Relaxed structures: P4/nmm Ba2OTe(001) on P21/m TiS3(001)

2 cells of Ba2OTe(001) on 3 of TiS3(001), with [100] along [100]; the film is strained by +1.2% and −1.1% in the plane and +0.2% along its normal. The learned potential PET-MAD placed the film on the substrate, for up to three pairs of terminations. DFT then relaxed up to 6 Å on each side of the interface, with the rest of the substrate held and the rest of the film rigid, and the same atoms of each slab alone.

The interface (16 Ba, 8 O, 54 S, 8 Te and 18 Ti atoms), relaxed in r2SCAN+rVV10:
104
Lattice="0 4.9879 0 -10.2085 0 0 0 0 56" pbc="T T F"
S -9.364 1.92 6.533
S -5.961 1.92 6.533
S -2.558 1.92 6.533
S -9.353 4.876 6.529
S -5.95 4.876 6.529
S -2.547 4.876 6.529
Ti -7.656 0.905 8.029
Ti -4.253 0.905 8.029
Ti -0.851 0.905 8.029
S -7.656 3.399 8.929
S -4.253 3.399 8.929
S -0.85 3.399 8.929
S -9.357 0.9 9.793
S -5.954 0.9 9.793
S -2.551 0.9 9.793
Ti -9.358 3.394 10.688
Ti -5.955 3.394 10.688
Ti -2.552 3.394 10.688
S -7.656 2.369 12.177
S -4.254 2.369 12.177
S -0.851 2.369 12.177
S -7.656 4.398 12.204
S -4.254 4.398 12.204
S -0.851 4.398 12.204
S -9.358 1.03 15.239
S -5.955 1.03 15.239
S -2.552 1.03 15.239
S -9.358 3.06 15.266
S -5.955 3.06 15.266
S -2.552 3.06 15.266
Ti -7.656 2.034 16.755
Ti -4.254 2.034 16.755
Ti -0.851 2.034 16.755
S -7.656 4.532 17.652
S -4.254 4.532 17.652
S -0.851 4.532 17.652
S -9.358 2.034 18.528
S -5.955 2.034 18.528
S -2.552 2.034 18.528
Ti -9.358 4.531 19.425
Ti -5.955 4.531 19.425
Ti -2.552 4.531 19.425
S -7.656 0.547 20.941
S -4.254 0.547 20.941
S -0.851 0.547 20.941
S -7.656 3.506 20.914
S -4.254 3.506 20.914
S -0.851 3.506 20.914
S -9.358 2.167 23.976
S -5.955 2.167 23.976
S -2.552 2.167 23.976
S -9.358 4.196 24.003
S -5.955 4.196 24.003
S -2.552 4.196 24.003
Ti -7.656 3.171 25.492
Ti -4.254 3.171 25.492
Ti -0.851 3.171 25.492
S -7.654 0.679 26.381
S -4.256 0.679 26.382
S -0.851 0.678 26.394
S -9.354 3.17 27.267
S -5.955 3.171 27.268
S -2.555 3.17 27.267
Ti -9.34 0.677 28.154
Ti -5.956 0.678 28.162
Ti -2.569 0.677 28.153
S -7.657 1.692 29.674
S -4.252 1.692 29.674
S -0.851 1.695 29.662
S -7.656 4.646 29.666
S -4.254 4.646 29.667
S -0.851 4.648 29.666
Ba -5.901 3.138 32.761
Ba -0.795 3.14 32.822
Te -8.458 0.643 33.247
Te -3.342 0.643 33.244
O -5.9 3.136 35.176
O -0.796 3.136 35.238
Ba -5.9 0.641 36.13
Ba -8.448 3.135 36.083
Ba -3.353 3.135 36.081
Ba -0.797 0.642 36.169
O -8.453 0.64 37.018
O -3.349 0.64 37.018
Te -5.901 3.134 39.108
Te -0.797 3.134 39.108
Ba -8.453 0.64 39.457
Ba -3.349 0.64 39.457
Ba -5.902 3.134 42.792
Ba -0.797 3.134 42.792
Te -8.454 0.64 43.141
Te -3.349 0.64 43.141
O -5.902 3.134 45.232
O -0.798 3.134 45.232
Ba -5.906 0.64 46.142
Ba -0.802 0.64 46.142
Ba -8.462 3.135 46.076
Ba -3.358 3.135 46.076
O -8.447 0.645 47.011
O -3.342 0.645 47.011
Te -5.893 3.138 49.073
Te -0.789 3.138 49.073
Ba -8.444 0.644 49.392
Ba -3.34 0.644 49.392

The strained slab of P4/nmm Ba2OTe(001) alone (16 Ba, 8 O and 8 Te atoms), relaxed in r2SCAN+rVV10:
32
Lattice="0 4.9879 0 -10.2085 0 0 0 0 30.24" pbc="T T F"
Ba -5.892 3.126 6.853
Ba -0.788 3.126 6.851
Te -8.445 0.632 7.173
Te -3.342 0.632 7.173
O -5.893 3.128 9.236
O -0.79 3.127 9.234
Ba -8.449 3.123 10.099
Ba -3.345 3.123 10.1
Ba -5.899 0.63 10.172
Ba -0.796 0.631 10.172
O -8.452 0.627 11.015
O -3.348 0.627 11.015
Te -5.9 3.121 13.106
Te -0.796 3.121 13.106
Ba -8.452 0.627 13.454
Ba -3.348 0.627 13.454
Ba -5.901 3.121 16.789
Ba -0.797 3.121 16.789
Te -8.453 0.627 17.138
Te -3.349 0.627 17.138
O -5.901 3.121 19.229
O -0.797 3.121 19.229
Ba -5.905 0.627 20.139
Ba -0.801 0.627 20.139
Ba -8.462 3.122 20.073
Ba -3.357 3.122 20.073
O -8.446 0.632 21.008
O -3.341 0.632 21.008
Te -5.892 3.125 23.07
Te -0.788 3.125 23.07
Ba -8.443 0.631 23.389
Ba -3.339 0.631 23.389
